Relaxed crystal structures

NaVSe2 (R-3m), relaxed in r2SCAN:
{"group": "R-3m", "cell": {"a": 3.789, "c": 20.303}, "sites": [["Na", "3a", 0, 0, 0], ["V", "3b", 0, 0, 0.5], ["Se", "6c", 0, 0, 0.2359]]}

NaVO(PO4) (Cmme), relaxed in r2SCAN:
{"group": "Cmme", "cell": {"a": 8.782, "b": 8.892, "c": 5.263}, "sites": [["Na", "4c", 0, 0, 0], ["V", "4g", 0, 0.25, 0.4443], ["P", "4b", 0.25, 0, 0.5], ["O", "4g", 0, 0.25, 0.7477], ["O", "16o", 0.1499, 0.0986, 0.3272]]}

Na2BaVSe4 (P-421c), relaxed in r2SCAN:
{"group": "P-42_1c", "cell": {"a": 7.278, "c": 8.05}, "sites": [["Na", "4d", 0, 0.5, 0.387], ["Ba", "2a", 0, 0, 0], ["V", "2b", 0, 0, 0.5], ["Se", "8e", 0.276, 0.3433, 0.1559]]}

Na2BaVS4 (P-421c), relaxed in r2SCAN:
{"group": "P-42_1c", "cell": {"a": 6.979, "c": 7.765}, "sites": [["Na", "4d", 0, 0.5, 0.377], ["Ba", "2a", 0, 0, 0], ["V", "2b", 0, 0, 0.5], ["S", "8e", 0.2784, 0.3459, 0.1519]]}

Na2BaVTe4 (P-421c), relaxed in r2SCAN:
{"group": "P-42_1c", "cell": {"a": 7.825, "c": 8.588}, "sites": [["Na", "4d", 0, 0.5, 0.4005], ["Ba", "2a", 0, 0, 0], ["V", "2b", 0, 0, 0.5], ["Te", "8e", 0.2736, 0.3393, 0.1611]]}

Na3Ba2V2Se8 (P2), relaxed in r2SCAN:
{"group": "P2", "cell": {"a": 7.369, "b": 8.064, "c": 7.114, "beta": 89.39}, "sites": [["V", "1a", 0, 0, 0], ["V", "1d", 0.5, 0.4976, 0.5], ["Ba", "1a", 0, 0.5054, 0], ["Ba", "1d", 0.5, -0.0026, 0.5], ["Na", "1c", 0.5, 0.8906, 0], ["Na", "1b", 0, 0.1037, 0.5], ["Na", "1c", 0.5, 0.3822, 0], ["Se", "2e", 0.2211, 0.1584, 0.1581], ["Se", "2e", 0.8437, 0.8435, 0.2239], ["Se", "2e", 0.3501, 0.6541, 0.2837], ["Se", "2e", 0.7092, 0.3371, 0.3458]]}

Na3Ba2V2Se8 (P-4), relaxed in r2SCAN:
{"group": "P-4", "cell": {"a": 7.569, "c": 7.869}, "sites": [["V", "1a", 0, 0, 0], ["V", "1d", 0.5, 0.5, 0.5], ["Na", "1b", 0, 0, 0.5], ["Ba", "2g", 0, 0.5, 0.9289], ["Na", "2g", 0, 0.5, 0.4225], ["Se", "4h", 0.1407, 0.1988, 0.1846], ["Se", "4h", 0.3011, 0.3445, 0.661]]}

Na3Ba2V2Se8 (P1), relaxed in r2SCAN:
{"group": "P1", "cell": {"a": 7.697, "b": 7.565, "c": 7.63, "alpha": 87.17, "beta": 93.74, "gamma": 88.81}, "sites": [["V", "1a", 0, 0, 0], ["V", "1a", 0.5075, 0.4962, 0.489], ["Ba", "1a", 0.4991, 1.0247, 0.0285], ["Ba", "1a", 0.0439, 0.5053, 0.9454], ["Na", "1a", 0.9094, -0.0107, 0.4973], ["Na", "1a", -0.0023, 0.4844, 0.4336], ["Na", "1a", 0.4002, 0.0057, 0.5123], ["Se", "1a", 0.1507, 0.1675, 0.212], ["Se", "1a", 0.8468, 0.7925, 0.1621], ["Se", "1a", 0.1786, 0.8739, 0.7944], ["Se", "1a", 0.8125, 0.1808, 0.8201], ["Se", "1a", 0.7003, 0.67, 0.6377], ["Se", "1a", 0.328, 0.3554, 0.6799], ["Se", "1a", 0.6539, 0.2848, 0.3444], ["Se", "1a", 0.3395, 0.6711, 0.2905]]}

Na3Ba2V2Se8 (P2), relaxed in r2SCAN:
{"group": "P2", "cell": {"a": 7.156, "b": 8.379, "c": 7.522, "beta": 89.87}, "sites": [["V", "1a", 0, 0, 0], ["V", "1d", 0.5, 0.5142, 0.5], ["Ba", "1a", 0, 0.5046, 0], ["Ba", "1b", 0, 0.0991, 0.5], ["Na", "1c", 0.5, 0.8906, 0], ["Na", "1c", 0.5, 0.4013, 0], ["Na", "1b", 0, 0.6075, 0.5], ["Se", "2e", 0.22, 0.1589, 0.13], ["Se", "2e", 0.8555, 0.8419, 0.2045], ["Se", "2e", 0.34, 0.6514, 0.2745], ["Se", "2e", 0.7319, 0.3718, 0.3384]]}
